Relaxed structures: Cmcm ZrSi(001) on Fm-3m Cu(100)

4 cells of ZrSi(001) on 12 of Cu(100), with [100] along [011]; the film is strained by +1.6% and +0.6% in the plane and −0.4% along its normal. The learned potential PET-MAD placed the film on the substrate, for up to three pairs of terminations. DFT then relaxed up to 6 Å on each side of the interface, with the rest of the substrate held and the rest of the film rigid, and the same atoms of each slab alone.

The interface (84 Cu, 28 Si and 28 Zr atoms), relaxed in r2SCAN+rVV10:
140
Lattice="7.5718 0 0 0 10.0957 0 0 0 38.4" pbc="T T F"
Cu 0 2.523 7.319
Cu 2.524 2.523 7.319
Cu 5.048 2.523 7.319
Cu 0 5.047 7.319
Cu 2.524 5.047 7.319
Cu 5.048 5.047 7.319
Cu 0 7.571 7.319
Cu 2.524 7.571 7.319
Cu 5.048 7.571 7.319
Cu 0 10.095 7.319
Cu 2.524 10.095 7.319
Cu 5.048 10.095 7.319
Cu 1.261 1.261 9.037
Cu 3.785 1.261 9.037
Cu 6.309 1.261 9.037
Cu 1.261 3.784 9.037
Cu 3.785 3.784 9.037
Cu 6.309 3.784 9.037
Cu 1.261 6.308 9.037
Cu 3.785 6.308 9.037
Cu 6.309 6.308 9.037
Cu 1.261 8.832 9.037
Cu 3.785 8.832 9.037
Cu 6.309 8.832 9.037
Cu 0.001 0.001 10.815
Cu 2.525 0.001 10.815
Cu 5.048 0.001 10.815
Cu 0.001 2.525 10.815
Cu 2.525 2.525 10.815
Cu 5.048 2.525 10.815
Cu 0.001 5.049 10.815
Cu 2.525 5.049 10.815
Cu 5.048 5.049 10.815
Cu 0.001 7.573 10.815
Cu 2.525 7.573 10.815
Cu 5.048 7.573 10.815
Cu 1.262 1.262 12.569
Cu 3.786 1.262 12.569
Cu 6.31 1.262 12.569
Cu 1.262 3.786 12.569
Cu 3.786 3.786 12.569
Cu 6.31 3.786 12.569
Cu 1.262 6.31 12.569
Cu 3.786 6.31 12.569
Cu 6.31 6.31 12.569
Cu 1.262 8.834 12.569
Cu 3.786 8.834 12.569
Cu 6.31 8.834 12.569
Cu 0.014 2.549 14.344
Cu 5.06 2.531 14.325
Cu 2.51 7.596 14.344
Cu 5.035 7.58 14.324
Cu 2.523 2.51 14.35
Cu 0.019 5.03 14.369
Cu 2.534 5.045 14.373
Cu 5.07 5.038 14.357
Cu 0.001 7.557 14.35
Cu 2.506 10.078 14.37
Cu 5.025 10.087 14.358
Cu 7.562 10.093 14.373
Cu 3.778 1.224 16.117
Cu 1.246 1.282 16.133
Cu 6.291 1.347 16.059
Cu 3.854 3.737 16.082
Cu 1.279 6.327 16.135
Cu 6.317 6.273 16.114
Cu 3.805 6.395 16.059
Cu 6.238 8.785 16.081
Cu 1.272 3.752 16.176
Cu 6.385 3.779 16.232
Cu 1.253 8.797 16.173
Cu 3.711 8.827 16.236
Cu 7.445 0.036 17.692
Cu 2.655 5.088 17.7
Cu 5.081 0.039 17.825
Cu 5.018 5.089 17.82
Cu 7.473 7.568 17.849
Cu 2.619 2.522 17.852
Cu 5.081 2.543 17.955
Cu 0.132 4.999 17.973
Cu 5.013 7.59 17.961
Cu 2.388 10.049 17.971
Cu 0.202 2.395 18.492
Cu 2.312 7.448 18.49
Si 6 1.255 19.767
Si 4.077 6.3 19.762
Si 2.193 1.322 19.887
Si 0.313 6.371 19.888
Zr 2.11 4.149 20.042
Zr 0.393 9.198 20.041
Zr 6.055 4.159 20.052
Zr 4.024 9.207 20.052
Zr 0.292 2.06 21.764
Zr 4.108 2.05 21.763
Si 4.082 4.853 21.768
Zr 2.213 7.108 21.764
Zr 5.969 7.098 21.762
Si 5.995 9.902 21.77
Si 0.305 4.89 21.858
Si 2.2 9.938 21.857
Si 2.199 1.414 23.669
Si 5.986 1.387 23.657
Zr 2.204 4.194 23.693
Zr 5.976 4.192 23.689
Si 4.091 6.434 23.657
Si 0.306 6.462 23.669
Zr 0.301 9.242 23.693
Zr 4.101 9.239 23.689
Zr 0.306 2.084 25.537
Zr 4.092 2.084 25.537
Si 0.306 4.873 25.537
Si 4.092 4.873 25.537
Zr 2.199 7.132 25.537
Zr 5.985 7.132 25.537
Si 2.199 9.921 25.537
Si 5.985 9.921 25.537
Si 2.197 1.4 27.39
Si 5.983 1.4 27.39
Zr 2.199 4.181 27.383
Zr 5.985 4.181 27.383
Si 0.304 6.448 27.39
Si 4.09 6.448 27.39
Zr 0.306 9.228 27.383
Zr 4.092 9.228 27.383
Si 0.306 4.878 29.234
Si 4.092 4.878 29.234
Si 2.199 9.926 29.234
Si 5.985 9.926 29.234
Zr 0.305 2.078 29.287
Zr 4.091 2.078 29.287
Zr 2.198 7.125 29.287
Zr 5.984 7.125 29.287
Zr 2.197 4.196 30.98
Zr 5.983 4.196 30.98
Zr 0.304 9.244 30.98
Zr 4.09 9.244 30.98
Si 2.196 1.22 31.18
Si 5.982 1.22 31.18
Si 0.303 6.268 31.18
Si 4.089 6.268 31.18

The strained slab of Cmcm ZrSi(001) alone (28 Si and 28 Zr atoms), relaxed in r2SCAN+rVV10:
56
Lattice="7.5718 0 0 0 10.0957 0 0 0 25.6" pbc="T T F"
Si 2.198 1.217 7.134
Si 5.983 1.217 7.134
Si 0.304 6.265 7.134
Si 4.09 6.265 7.134
Zr 2.198 4.176 7.347
Zr 5.983 4.176 7.347
Zr 0.305 9.224 7.347
Zr 4.091 9.224 7.347
Zr 0.305 2.039 9.028
Zr 4.091 2.039 9.028
Zr 2.198 7.087 9.028
Zr 5.984 7.087 9.028
Si 0.305 4.839 9.082
Si 4.091 4.839 9.082
Si 2.198 9.887 9.082
Si 5.984 9.887 9.082
Si 2.198 1.383 10.933
Si 5.984 1.383 10.933
Zr 2.198 4.178 10.938
Zr 5.984 4.178 10.938
Si 0.305 6.43 10.933
Si 4.091 6.43 10.933
Zr 0.305 9.226 10.939
Zr 4.091 9.226 10.938
Zr 0.305 2.063 12.8
Zr 4.091 2.063 12.8
Si 0.305 4.852 12.801
Si 4.091 4.852 12.801
Zr 2.198 7.111 12.8
Zr 5.984 7.111 12.8
Si 2.198 9.9 12.801
Si 5.984 9.9 12.801
Zr 2.198 4.16 14.647
Zr 5.984 4.16 14.647
Zr 0.305 9.208 14.647
Zr 4.091 9.208 14.647
Si 2.196 1.379 14.654
Si 5.982 1.379 14.654
Si 0.303 6.427 14.654
Si 4.089 6.427 14.654
Si 0.305 4.857 16.498
Si 4.091 4.857 16.498
Si 2.198 9.905 16.498
Si 5.984 9.905 16.498
Zr 0.304 2.057 16.551
Zr 4.09 2.057 16.551
Zr 2.197 7.105 16.551
Zr 5.983 7.105 16.551
Zr 2.196 4.175 18.243
Zr 5.982 4.175 18.243
Zr 0.303 9.223 18.243
Zr 4.089 9.223 18.243
Si 2.195 1.199 18.444
Si 5.981 1.199 18.444
Si 0.302 6.247 18.444
Si 4.088 6.247 18.444
